Relaxed surfaces of Co10AlB3 (Fm-3m)

Miller indices refer to the conventional cell with roughly a = 10.4 Å. A slab's termination, or an adsorbate's site, needn't be the most stable one. Unless it was free, the lattice is the bulk crystal's, which may come from another functional.

A (111) slab with AlB3Co4 beyond the crystal's formula (Al4B12Co34, net moment 43.8 μB), relaxed in r2SCAN:
50
Lattice="7.3148 0 0 -3.6574 6.3348 0 0 0 24.2283" pbc="T T F"
Co 3.657 2.112 7.049
B 1.974 1.14 7.799
B 5.341 1.14 7.799
B 3.657 4.056 7.799
Al 0 4.223 7.925
Co 0 1.461 8.168
Co -2.392 5.604 8.168
Co 2.392 5.604 8.168
Co 3.657 0.199 8.388
Co 2.001 3.068 8.388
Co 5.314 3.068 8.388
Co 1.918 1.107 9.832
Co 5.397 1.107 9.832
Co 3.657 4.12 9.832
Co 0 2.765 10.1
Co -1.263 4.952 10.1
Co 1.263 4.952 10.1
B 3.657 0.232 10.411
B 2.03 3.051 10.411
B 5.285 3.051 10.411
Al 0 0 10.62
Co 3.657 2.112 11.245
Co 2.427 0.019 12.114
Co 4.888 0.019 12.114
Co 1.23 2.093 12.114
Co 6.085 2.093 12.114
Co 2.46 4.223 12.114
Co 4.855 4.223 12.114
Co 0 0 12.983
Al 3.657 2.112 13.609
B 0 1.88 13.817
B -2.03 5.395 13.817
B 2.03 5.395 13.817
Co -1.263 3.494 14.128
Co 1.263 3.494 14.128
Co 0 5.681 14.128
Co 1.74 1.004 14.396
Co 5.575 1.004 14.396
Co 3.657 4.326 14.396
Co 0 1.912 15.841
Co -2.001 5.379 15.841
Co 2.001 5.379 15.841
Co 3.657 0.65 16.06
Co 2.392 2.842 16.06
Co 4.923 2.842 16.06
Al 0 4.223 16.303
B 1.684 0.972 16.429
B 5.631 0.972 16.429
B 3.657 4.391 16.429
Co 0 0 17.18

A (111) slab with Al2B6Co6 beyond the crystal's formula (Al8B24Co66, net moment 81.7 μB), relaxed in r2SCAN:
98
Lattice="7.3148 0 0 0 12.6696 0 0 0 24.2283" pbc="T T F"
Co 0 8.434 7.072
B 1.68 7.469 7.804
B 5.635 7.469 7.804
B 0 10.378 7.8
B 1.925 1.115 7.872
B 5.39 1.115 7.872
Al 0 4.143 7.939
B 3.657 4.107 7.873
Al 3.657 10.641 7.916
Co 0 1.477 8.171
Co 2.38 5.598 8.169
Co 4.935 5.598 8.169
Co 3.657 7.783 8.167
Co 1.266 11.932 8.161
Co 6.049 11.932 8.161
Co 3.657 0.353 8.374
Co 2.118 3 8.375
Co 5.197 3 8.375
Co 0 6.488 8.378
Co 1.678 9.41 8.376
Co 5.637 9.41 8.376
Co 1.724 7.444 9.824
Co 5.59 7.444 9.824
Co 0 10.437 9.823
Co 1.896 1.099 9.87
Co 5.419 1.099 9.87
Co 3.657 4.141 9.867
Co 0 2.757 10.11
Co 1.264 4.944 10.102
Co 6.051 4.944 10.102
Co 3.657 9.108 10.083
Co 2.397 11.292 10.089
Co 4.918 11.292 10.089
B 3.657 0.245 10.392
B 2.043 3.047 10.395
B 5.272 3.047 10.395
B 0 6.559 10.407
B 1.633 9.384 10.404
B 5.682 9.384 10.404
Al 3.657 6.363 10.615
Al 0 12.636 10.639
Co 3.657 2.106 11.229
Co 0 8.45 11.247
Co 2.424 0.006 12.11
Co 4.891 0.006 12.11
Co 1.233 2.106 12.118
Co 6.082 2.106 12.118
Co 2.457 4.222 12.121
Co 4.857 4.222 12.121
Co 1.224 6.359 12.118
Co 6.09 6.359 12.118
Co 2.433 8.422 12.111
Co 4.882 8.422 12.111
Co 1.2 10.559 12.107
Co 6.115 10.559 12.107
Co 0 0.005 12.999
Co 3.657 6.331 12.981
Al 3.657 2.145 13.59
Al 0 8.418 13.614
B 0 1.866 13.836
B 2.024 5.397 13.824
B 5.29 5.397 13.824
B 3.657 8.222 13.822
B 1.614 11.734 13.833
B 5.701 11.734 13.833
Co 1.261 3.489 14.139
Co 6.054 3.489 14.139
Co 0 5.673 14.145
Co 2.394 9.837 14.127
Co 4.921 9.837 14.127
Co 3.657 12.024 14.118
Co 1.761 1.012 14.358
Co 5.554 1.012 14.358
Co 3.657 4.344 14.405
Co 1.933 7.337 14.404
Co 5.382 7.337 14.404
Co 0 10.64 14.361
Co 0 1.759 15.854
Co 1.98 5.371 15.852
Co 5.335 5.371 15.852
Co 3.657 8.293 15.851
Co 1.54 11.781 15.853
Co 5.775 11.781 15.853
Co 3.657 0.634 16.057
Co 2.392 2.849 16.068
Co 4.923 2.849 16.068
Co 0 6.998 16.062
Co 1.277 9.184 16.059
Co 6.038 9.184 16.059
Al 0 4.14 16.312
Al 3.657 10.638 16.289
B 1.733 0.997 16.356
B 5.582 0.997 16.356
B 3.657 4.403 16.429
B 1.978 7.312 16.424
B 5.337 7.312 16.424
B 0 10.674 16.355
Co 3.657 6.347 17.156

A (111) slab with Al4B6Co8 beyond the crystal's formula (Al10B24Co68, net moment 87.3 μB), relaxed in r2SCAN:
102
Lattice="7.3148 0 0 0 12.6696 0 0 0 28.9512" pbc="T T F"
Al 4.751 4.058 8.553
Co 3.662 6.288 9.375
Co 7.293 12.655 9.395
B 7.304 1.939 10.147
B 1.973 5.4 10.157
B 5.352 5.403 10.153
B 3.625 8.247 10.152
B 1.658 11.683 10.159
B 5.613 11.686 10.161
Al 3.625 2.053 10.28
Al 7.299 8.446 10.301
Co 1.233 3.502 10.529
Co 6.067 3.486 10.478
Co 7.312 5.678 10.518
Co 2.367 9.815 10.536
Co 4.892 9.817 10.535
Co 3.633 12.007 10.523
Co 1.623 0.94 10.747
Co 5.647 0.949 10.741
Co 3.618 4.381 10.719
Co 5.291 7.303 10.748
Co 1.975 7.292 10.755
Co 7.292 10.75 10.756
Co 7.298 2.012 12.199
Co 1.9 5.319 12.186
Co 5.346 5.322 12.175
Co 3.63 8.335 12.193
Co 1.72 11.652 12.195
Co 5.554 11.658 12.19
Co 2.383 2.824 12.44
Co 4.884 2.828 12.442
Co 3.638 0.644 12.454
Co 7.285 6.97 12.459
Co 1.243 9.167 12.48
Co 6.022 9.164 12.47
B 1.609 0.933 12.772
B 5.669 0.935 12.764
B 3.628 4.435 12.806
B 1.995 7.26 12.774
B 5.259 7.253 12.769
B 7.289 10.78 12.781
Al 7.279 4.238 12.996
Al 3.64 10.551 12.991
Co 3.624 6.329 13.595
Co 7.293 12.667 13.596
Co 1.172 2.114 14.479
Co 6.102 2.12 14.467
Co 2.377 4.234 14.472
Co 4.882 4.237 14.465
Co 1.225 6.321 14.486
Co 6.035 6.323 14.479
Co 2.445 8.438 14.485
Co 4.829 8.444 14.472
Co 1.207 10.583 14.485
Co 6.069 10.583 14.484
Co 2.412 12.645 14.467
Co 4.864 12.645 14.466
Co 7.281 4.229 15.356
Co 3.636 10.56 15.355
Al 7.298 0.007 15.96
Al 3.621 6.32 15.955
B 7.285 6.123 16.145
B 1.601 3.305 16.182
B 5.653 3.298 16.178
B 2.011 9.623 16.187
B 5.266 9.625 16.179
B 3.632 12.448 16.17
Co 2.364 1.394 16.481
Co 4.901 1.391 16.472
Co 3.628 3.588 16.492
Co 1.227 7.73 16.509
Co 6.04 7.734 16.512
Co 7.296 9.914 16.497
Co 7.287 2.223 16.758
Co 1.689 5.236 16.777
Co 5.558 5.239 16.765
Co 3.64 8.545 16.753
Co 1.897 11.569 16.761
Co 5.377 11.575 16.756
Co 1.634 3.255 18.204
Co 5.633 3.266 18.196
Co 7.275 6.177 18.232
Co 1.99 9.609 18.211
Co 5.28 9.618 18.204
Co 3.635 12.477 18.195
Co 1.234 0.741 18.416
Co 6.024 0.743 18.415
Co 3.655 4.88 18.433
Co 4.891 7.056 18.422
Co 7.29 11.221 18.428
Co 2.41 7.072 18.473
Al 3.641 2.112 18.65
Al 7.282 8.505 18.671
B 7.282 2.311 18.799
B 1.694 5.155 18.798
B 5.631 5.158 18.794
B 3.647 8.619 18.804
B 1.955 11.542 18.79
B 5.316 11.544 18.792
Co 0.004 4.27 19.576
Co 3.635 10.572 19.556
Al 1.093 6.5 20.398

A (111) slab with AlB3Co2 beyond the crystal's formula (Al4B12Co32, net moment 38.1 μB), relaxed in r2SCAN:
48
Lattice="7.3148 0 0 -3.6574 6.3348 0 0 0 22.9787" pbc="T T F"
B 1.932 1.115 7.245
B 5.383 1.115 7.245
B 3.657 4.104 7.245
Al 0 4.223 7.309
Co 0 1.475 7.543
Co -2.38 5.597 7.543
Co 2.38 5.597 7.543
Co 3.657 0.317 7.738
Co 2.103 3.009 7.738
Co 5.211 3.009 7.738
Co 1.907 1.101 9.233
Co 5.407 1.101 9.233
Co 3.657 4.132 9.233
Co 0 2.769 9.468
Co -1.259 4.95 9.468
Co 1.259 4.95 9.468
B 3.657 0.242 9.764
B 2.038 3.047 9.764
B 5.277 3.047 9.764
Al 0 0 10.016
Co 3.657 2.112 10.602
Co 2.431 0.013 11.489
Co 4.884 0.013 11.489
Co 1.227 2.099 11.489
Co 6.088 2.099 11.489
Co 2.453 4.223 11.489
Co 4.862 4.223 11.489
Co 0 0 12.377
Al 3.657 2.112 12.963
B 0 1.87 13.215
B -2.038 5.4 13.215
B 2.038 5.4 13.215
Co -1.259 3.496 13.511
Co 1.259 3.496 13.511
Co 0 5.677 13.511
Co 1.75 1.01 13.745
Co 5.565 1.01 13.745
Co 3.657 4.314 13.745
Co 0 1.794 15.241
Co -2.103 5.438 15.241
Co 2.103 5.438 15.241
Co 3.657 0.637 15.436
Co 2.38 2.849 15.436
Co 4.935 2.849 15.436
B 1.726 0.996 15.734
B 5.589 0.996 15.734
Al 0 4.223 15.67
B 3.657 4.342 15.734

A (111) slab with AlB3 beyond the crystal's formula (Al8B24Co70, net moment 91.1 μB), relaxed in r2SCAN:
102
Lattice="7.3148 0 0 0 12.6696 0 0 0 25.965" pbc="T T F"
Co 1.413 1.985 7.227
Co 0.051 0.037 7.903
Co 3.651 6.346 7.915
B 7.216 1.957 8.643
Al 3.69 2.139 8.729
B 1.957 5.382 8.66
B 5.328 5.393 8.673
B 3.666 8.281 8.671
B 1.66 11.654 8.686
B 5.694 11.731 8.655
Al 7.313 8.444 8.799
Co 1.248 3.518 8.965
Co 6.044 3.533 9.037
Co 7.307 5.698 9.031
Co 2.394 9.811 9.045
Co 4.931 9.839 9.037
Co 3.675 11.985 9.043
Co 3.642 4.429 9.246
Co 1.719 0.947 9.258
Co 5.633 0.959 9.262
Co 1.998 7.298 9.259
Co 5.314 7.304 9.266
Co 0.001 10.74 9.265
Co 0.014 1.98 10.678
Co 1.911 5.34 10.704
Co 5.384 5.341 10.708
Co 3.655 8.347 10.706
Co 1.735 11.672 10.697
Co 5.581 11.671 10.702
Co 4.905 2.846 10.948
Co 3.669 0.665 10.951
Co 2.419 2.825 10.968
Co 7.31 6.986 10.983
Co 1.267 9.173 10.983
Co 6.055 9.183 10.976
B 1.636 0.929 11.303
B 5.696 0.955 11.276
B 3.643 4.467 11.274
B 2.034 7.268 11.278
B 5.279 7.293 11.289
B 0.01 10.791 11.277
Al 7.309 4.204 11.468
Al 3.654 10.564 11.482
Co 7.311 0 12.122
Co 3.661 6.335 12.126
Co 1.188 2.128 12.971
Co 6.115 2.116 12.97
Co 2.413 4.234 12.969
Co 4.888 4.241 12.979
Co 1.244 6.324 12.996
Co 6.084 6.317 12.986
Co 2.469 8.43 12.994
Co 4.857 8.442 12.995
Co 1.225 10.587 12.981
Co 6.096 10.584 12.99
Co 2.433 12.64 12.984
Co 4.877 12.643 12.975
Co 7.312 4.223 13.839
Co 3.662 10.558 13.843
Al 3.663 6.354 14.497
Al 0.004 12.663 14.483
B 1.624 3.29 14.687
B 5.693 3.265 14.676
B 0.014 6.091 14.691
B 2.021 9.629 14.662
B 5.276 9.603 14.689
B 3.647 12.436 14.688
Co 2.39 1.385 14.982
Co 4.917 1.375 14.989
Co 3.662 3.572 14.982
Co 1.238 7.733 14.997
Co 6.067 7.712 15.017
Co 7.303 9.893 15.014
Co 0.002 2.211 15.259
Co 1.746 5.218 15.261
Co 5.588 5.217 15.257
Co 3.643 8.578 15.287
Co 1.922 11.556 15.268
Co 5.391 11.556 15.263
Co 1.66 3.26 16.706
Co 5.659 3.254 16.699
Co 0.015 6.129 16.719
Co 1.939 9.611 16.707
Co 5.34 9.599 16.703
Co 3.656 12.488 16.7
Co 1.264 0.747 16.92
Co 6.041 0.719 16.928
Co 3.665 4.86 16.934
Co 4.928 7.025 16.928
Co 7.297 11.243 16.922
Co 2.41 7.04 17
Al 3.659 2.114 17.166
Al 7.282 8.419 17.236
B 7.306 2.277 17.294
B 1.701 5.176 17.305
B 5.645 5.165 17.292
B 3.756 8.601 17.322
B 5.278 11.497 17.31
B 1.998 11.573 17.279
Co 0.007 4.212 18.05
Co 3.606 10.521 18.062
Co 2.244 8.573 18.738

A (111) slab with Al2B4Co8 beyond the crystal's formula (Al8B22Co68, net moment 89.3 μB), relaxed in r2SCAN:
98
Lattice="7.3148 0 0 0 12.6696 0 0 0 24.2283" pbc="T T F"
Co 3.647 2.11 7.033
Co 7.069 8.298 7.249
B 1.958 1.13 7.806
B 5.326 1.149 7.806
B 3.655 4.043 7.81
B 1.633 7.477 7.834
B 7.297 10.341 7.827
Al 0.015 4.124 7.887
Al 3.56 10.61 7.887
Co 7.303 1.452 8.17
Co 2.388 5.596 8.169
Co 4.931 5.665 8.196
Co 3.697 7.77 8.195
Co 1.236 11.925 8.163
Co 6.032 11.934 8.162
Co 3.639 0.216 8.39
Co 2.014 3.051 8.397
Co 5.302 3.076 8.389
Co 0.025 6.398 8.426
Co 1.622 9.369 8.356
Co 5.546 9.479 8.421
Co 5.623 7.469 9.653
Co 1.894 1.095 9.835
Co 5.387 1.111 9.834
Co 3.653 4.143 9.836
Co 1.737 7.417 9.83
Co 7.29 10.431 9.828
Co 7.302 2.762 10.108
Co 1.246 4.915 10.106
Co 6.057 4.956 10.125
Co 3.649 9.1 10.117
Co 2.369 11.274 10.098
Co 4.881 11.293 10.095
B 3.634 0.232 10.411
B 2.033 3.039 10.416
B 5.269 3.058 10.41
B 1.605 9.357 10.374
B 0.027 6.54 10.474
B 5.659 9.414 10.475
Al 7.295 12.648 10.624
Al 3.688 6.363 10.652
Co 3.65 2.11 11.239
Co 7.293 8.429 11.218
Co 2.425 0.016 12.113
Co 4.888 0.022 12.115
Co 1.232 2.096 12.116
Co 6.084 2.089 12.113
Co 2.471 4.24 12.123
Co 4.857 4.211 12.105
Co 1.255 6.344 12.131
Co 6.082 6.366 12.115
Co 2.402 8.437 12.097
Co 4.89 8.415 12.114
Co 1.186 10.541 12.105
Co 6.115 10.57 12.123
Co 0.007 0.001 12.99
Co 3.679 6.352 13.011
Al 3.677 2.133 13.605
Al 7.284 8.418 13.576
B 0.023 1.879 13.818
B 5.313 5.367 13.754
B 3.631 8.241 13.755
B 1.624 11.742 13.813
B 5.703 11.723 13.819
B 2.052 5.424 13.855
Co 1.288 3.507 14.13
Co 6.091 3.489 14.133
Co 0.009 5.681 14.112
Co 4.915 9.825 14.103
Co 2.412 9.866 14.122
Co 3.671 12.019 14.12
Co 1.764 1.016 14.394
Co 5.585 1.001 14.394
Co 3.682 4.35 14.4
Co 1.921 7.364 14.398
Co 0.004 10.638 14.393
Co 5.349 7.312 14.575
Co 0.018 1.896 15.839
Co 5.426 5.302 15.807
Co 3.632 8.383 15.803
Co 1.643 11.73 15.832
Co 5.67 11.705 15.839
Co 2.036 5.412 15.872
Co 7.275 7.011 16.034
Co 6.041 9.117 16.032
Co 3.67 0.659 16.059
Co 4.94 2.847 16.066
Co 2.422 2.856 16.065
Co 1.269 9.185 16.059
Al 0.097 4.171 16.342
Al 3.643 10.657 16.342
B 1.7 0.982 16.422
B 5.646 0.963 16.422
B 3.675 4.44 16.401
B 2.024 7.304 16.394
B 0.003 10.738 16.418
Co 3.903 6.483 16.979
Co 0.01 0.001 17.195

A (111) slab with Al2B4Co6 beyond the crystal's formula (Al8B22Co66, net moment 86 μB), relaxed in r2SCAN:
96
Lattice="7.3148 0 0 0 12.6696 0 0 0 24.2283" pbc="T T F"
Co 0 4.24 7.058
B 0 2.31 7.79
B 1.648 5.199 7.811
B 5.667 5.199 7.811
B 1.931 11.588 7.838
B 5.383 11.588 7.838
Al 3.657 2.016 7.931
Al 0 8.556 7.983
Co 1.263 0.756 8.148
Co 6.052 0.756 8.148
Co 3.657 4.869 8.169
Co 2.448 7.092 8.235
Co 4.866 7.092 8.235
Co 0 11.203 8.153
Co 1.683 3.263 8.385
Co 5.632 3.263 8.385
Co 0 6.215 8.387
Co 2.225 9.676 8.363
Co 5.09 9.676 8.363
Co 3.657 12.308 8.356
Co 0 2.213 9.814
Co 1.734 5.234 9.823
Co 5.581 5.234 9.823
Co 3.657 8.52 9.791
Co 1.892 11.553 9.841
Co 5.422 11.553 9.841
Co 2.392 1.361 10.093
Co 4.922 1.361 10.093
Co 3.657 3.557 10.088
Co 1.265 7.758 10.099
Co 6.05 7.758 10.099
Co 0 9.914 10.096
B 1.637 3.27 10.418
B 5.677 3.27 10.418
B 0 6.137 10.426
B 3.657 12.414 10.379
B 2.01 9.617 10.473
B 5.304 9.617 10.473
Al 0 0.015 10.667
Al 3.657 6.301 10.701
Co 0 4.225 11.201
Co 3.657 10.555 11.183
Co 1.186 2.112 12.114
Co 6.128 2.112 12.114
Co 2.435 4.25 12.115
Co 4.88 4.25 12.115
Co 1.23 6.314 12.098
Co 6.085 6.314 12.098
Co 2.467 8.446 12.114
Co 4.848 8.446 12.114
Co 1.23 10.579 12.13
Co 6.085 10.579 12.13
Co 2.435 12.643 12.113
Co 4.88 12.643 12.113
Co 3.657 6.338 13.045
Co 0 12.668 13.027
Al 3.657 10.592 13.528
Al 0 4.208 13.561
B 1.637 0.953 13.81
B 5.677 0.953 13.81
B 3.657 4.479 13.849
B 2.01 7.276 13.755
B 5.304 7.276 13.755
B 0 10.756 13.803
Co 3.657 0.666 14.14
Co 2.392 2.862 14.136
Co 4.922 2.862 14.136
Co 0 6.978 14.132
Co 1.265 9.135 14.129
Co 6.05 9.135 14.129
Co 0 2.01 14.414
Co 1.892 5.34 14.387
Co 5.422 5.34 14.387
Co 3.657 8.373 14.438
Co 1.734 11.659 14.405
Co 5.581 11.659 14.405
Co 1.683 0.96 15.844
Co 5.632 0.96 15.844
Co 0 10.678 15.841
Co 3.657 4.585 15.873
Co 2.225 7.217 15.865
Co 5.09 7.217 15.865
Co 2.448 9.801 15.993
Co 4.866 9.801 15.993
Co 1.263 3.468 16.08
Co 6.052 3.468 16.08
Co 0 5.69 16.076
Co 3.657 12.024 16.059
Al 0 8.336 16.246
Al 3.657 2.207 16.297
B 0 1.913 16.438
B 1.931 5.305 16.39
B 5.383 5.305 16.39
B 1.648 11.694 16.418
B 5.667 11.694 16.418
Co 0 12.653 17.17

A (111) slab with Al4B6Co6 beyond the crystal's formula (Al10B24Co66, net moment 80.1 μB), relaxed in r2SCAN:
100
Lattice="7.3148 0 0 0 12.6696 0 0 0 28.9512" pbc="T T F"
Al 2.553 4.101 8.617
Co 3.621 6.342 9.362
B 3.65 8.25 10.148
B 7.287 2.054 10.232
B 1.941 5.482 10.175
B 5.294 5.466 10.169
B 1.726 11.709 10.231
B 5.574 11.717 10.231
Al 3.655 2.042 10.301
Al 7.295 8.587 10.28
Co 1.219 3.553 10.496
Co 6.03 3.56 10.529
Co 7.276 5.729 10.526
Co 2.394 9.854 10.518
Co 4.904 9.859 10.519
Co 3.65 12.075 10.528
Co 1.517 0.929 10.719
Co 5.771 0.929 10.735
Co 3.668 4.398 10.734
Co 7.306 10.96 10.733
Co 1.952 7.371 10.756
Co 5.33 7.354 10.753
Co 7.306 2.07 12.237
Co 1.954 5.377 12.178
Co 5.384 5.376 12.193
Co 3.65 8.376 12.181
Co 1.755 11.705 12.225
Co 5.545 11.698 12.23
Co 2.397 2.874 12.437
Co 4.911 2.87 12.447
Co 6.05 9.231 12.449
Co 3.647 0.688 12.466
Co 7.311 7.044 12.453
Co 1.258 9.227 12.454
B 1.606 0.984 12.747
B 5.692 0.979 12.757
B 3.655 4.476 12.805
B 2.023 7.311 12.772
B 5.287 7.327 12.764
B 7.312 10.846 12.753
Al 0.02 4.295 12.987
Al 3.648 10.571 13.005
Co 7.309 0.035 13.589
Co 3.665 6.384 13.6
Co 2.418 0.033 14.474
Co 4.883 0.04 14.475
Co 1.204 2.146 14.477
Co 6.12 2.157 14.484
Co 2.422 4.294 14.476
Co 4.902 4.281 14.472
Co 6.085 6.346 14.48
Co 1.233 6.352 14.475
Co 2.466 8.498 14.468
Co 4.86 8.49 14.465
Co 1.23 10.608 14.473
Co 6.081 10.614 14.473
Co 0.002 4.272 15.354
Co 3.662 10.606 15.366
Al 0.006 0.09 15.95
Al 3.65 6.341 15.954
B 1.65 3.334 16.156
B 5.683 3.337 16.182
B 0.013 6.154 16.187
B 2.046 9.671 16.198
B 5.276 9.659 16.188
B 3.656 12.475 16.192
Co 2.406 1.434 16.506
Co 4.932 1.421 16.498
Co 3.662 3.598 16.515
Co 1.27 7.772 16.488
Co 6.055 7.767 16.486
Co 0.003 9.955 16.479
Co 3.66 8.564 16.721
Co 1.899 11.614 16.713
Co 5.421 11.614 16.72
Co 0.016 2.298 16.776
Co 1.727 5.265 16.777
Co 5.585 5.279 16.772
Co 1.717 3.314 18.243
Co 5.627 3.317 18.206
Co 7.312 6.23 18.209
Co 2.124 9.714 18.216
Co 5.2 9.699 18.209
Co 3.652 12.344 18.216
Co 6.042 0.75 18.433
Co 3.666 4.961 18.412
Co 2.381 7.125 18.425
Co 4.943 7.113 18.424
Co 7.303 11.224 18.427
Co 1.248 0.75 18.461
Al 0.008 8.568 18.649
Al 3.692 2.041 18.657
B 3.661 8.605 18.72
B 1.912 11.589 18.721
B 5.371 11.572 18.719
B 7.249 2.33 18.787
B 5.674 5.233 18.806
B 1.651 5.272 18.794
Co 0.039 4.235 19.556
Al 1.405 2.155 20.383

A (111) slab with Co18 beyond the crystal's formula (Al8B24Co98, net moment 136.4 μB), relaxed in r2SCAN:
130
Lattice="7.3148 0 0 0 12.6696 0 0 0 29.9817" pbc="T T F"
Co 3.658 6.347 8.18
Co 0 12.658 8.171
Co 1.28 6.318 9.039
Co 6.036 6.318 9.039
Co 2.474 8.389 9.036
Co 4.841 8.389 9.036
Co 1.201 10.612 9.024
Co 6.114 10.612 9.024
Co 2.333 0.001 9.053
Co 4.981 0.001 9.053
Co 1.162 2.041 9.053
Co 6.154 2.04 9.053
Co 2.486 4.309 9.063
Co 4.829 4.309 9.063
Co 0 8.448 9.132
Co 3.658 10.541 9.647
Co 0 4.237 9.692
Al 3.657 6.348 10.572
B 3.657 12.449 10.649
Al 0 12.656 10.569
B 1.631 3.282 10.663
B 5.684 3.282 10.663
B 0 6.108 10.671
B 2.017 9.611 10.658
B 5.298 9.611 10.658
Co 2.418 1.399 11.019
Co 4.897 1.399 11.019
Co 3.657 3.538 11.03
Co 1.266 7.714 11.076
Co 6.049 7.714 11.076
Co 0 9.914 11.07
Co 0 2.269 11.273
Co 1.697 5.198 11.278
Co 5.618 5.198 11.278
Co 3.657 8.616 11.269
Co 1.979 11.533 11.262
Co 5.336 11.533 11.262
Co 1.721 3.228 12.703
Co 5.594 3.228 12.703
Co 0 6.205 12.71
Co 1.937 9.568 12.702
Co 5.377 9.568 12.702
Co 3.657 12.548 12.694
Co 1.242 0.719 12.973
Co 6.073 0.719 12.973
Co 3.657 4.893 12.988
Co 2.431 7.041 13.01
Co 4.883 7.041 13.009
Co 0 11.262 12.998
B 0 2.359 13.298
B 1.611 5.154 13.301
B 5.704 5.154 13.301
B 3.657 8.697 13.293
B 2.044 11.492 13.29
B 5.27 11.492 13.29
Al 3.657 2.111 13.465
Al 0 8.446 13.459
Co 0 4.22 14.145
Co 3.657 10.562 14.142
Co 2.463 0.005 14.979
Co 4.852 0.005 14.979
Co 1.232 2.133 14.99
Co 6.083 2.133 14.99
Co 2.425 4.202 14.992
Co 4.889 4.202 14.992
Co 1.194 6.329 15.002
Co 6.121 6.329 15.002
Co 2.425 8.47 14.992
Co 4.889 8.469 14.992
Co 1.232 10.535 14.989
Co 6.083 10.535 14.989
Co 3.657 2.115 15.837
Co 0 8.443 15.839
Al 0 4.224 16.517
Al 3.657 10.558 16.523
B 2.046 1.181 16.681
B 5.269 1.181 16.681
B 3.657 3.976 16.684
B 1.613 7.513 16.691
B 5.702 7.513 16.691
B 0 10.307 16.688
Co 0 1.442 16.994
Co 2.416 5.616 17.008
Co 4.899 5.616 17.008
Co 3.657 7.743 16.983
Co 1.226 11.963 16.972
Co 6.089 11.963 16.972
Co 3.657 0.129 17.272
Co 1.936 3.107 17.279
Co 5.378 3.107 17.279
Co 0 6.456 17.287
Co 1.72 9.437 17.279
Co 5.595 9.436 17.279
Co 1.96 1.137 18.704
Co 5.354 1.137 18.704
Co 3.657 4.066 18.709
Co 1.678 7.472 18.72
Co 5.636 7.471 18.72
Co 0 10.389 18.713
Co 3.657 9.09 18.912
Co 2.391 11.291 18.906
Co 4.924 11.291 18.905
Co 0 2.797 18.952
Co 1.239 4.936 18.963
Co 6.076 4.936 18.963
B 3.657 0.227 19.311
B 2.026 3.053 19.318
B 5.288 3.053 19.318
B 0 6.555 19.333
B 1.641 9.394 19.324
B 5.674 9.394 19.324
Al 3.658 6.348 19.413
Al 0 12.656 19.41
Co 3.657 2.098 20.29
Co 0 8.464 20.335
Co 3.657 10.557 20.849
Co 2.377 0.017 20.942
Co 4.936 0.017 20.943
Co 1.171 2.026 20.919
Co 6.143 2.026 20.919
Co 2.496 4.294 20.928
Co 4.818 4.294 20.928
Co 1.324 6.334 20.928
Co 5.992 6.334 20.929
Co 1.183 10.615 20.946
Co 6.131 10.615 20.946
Co 2.457 8.393 20.958
Co 4.858 8.392 20.958
Co 3.657 6.346 21.811
Co -0.001 12.658 21.802
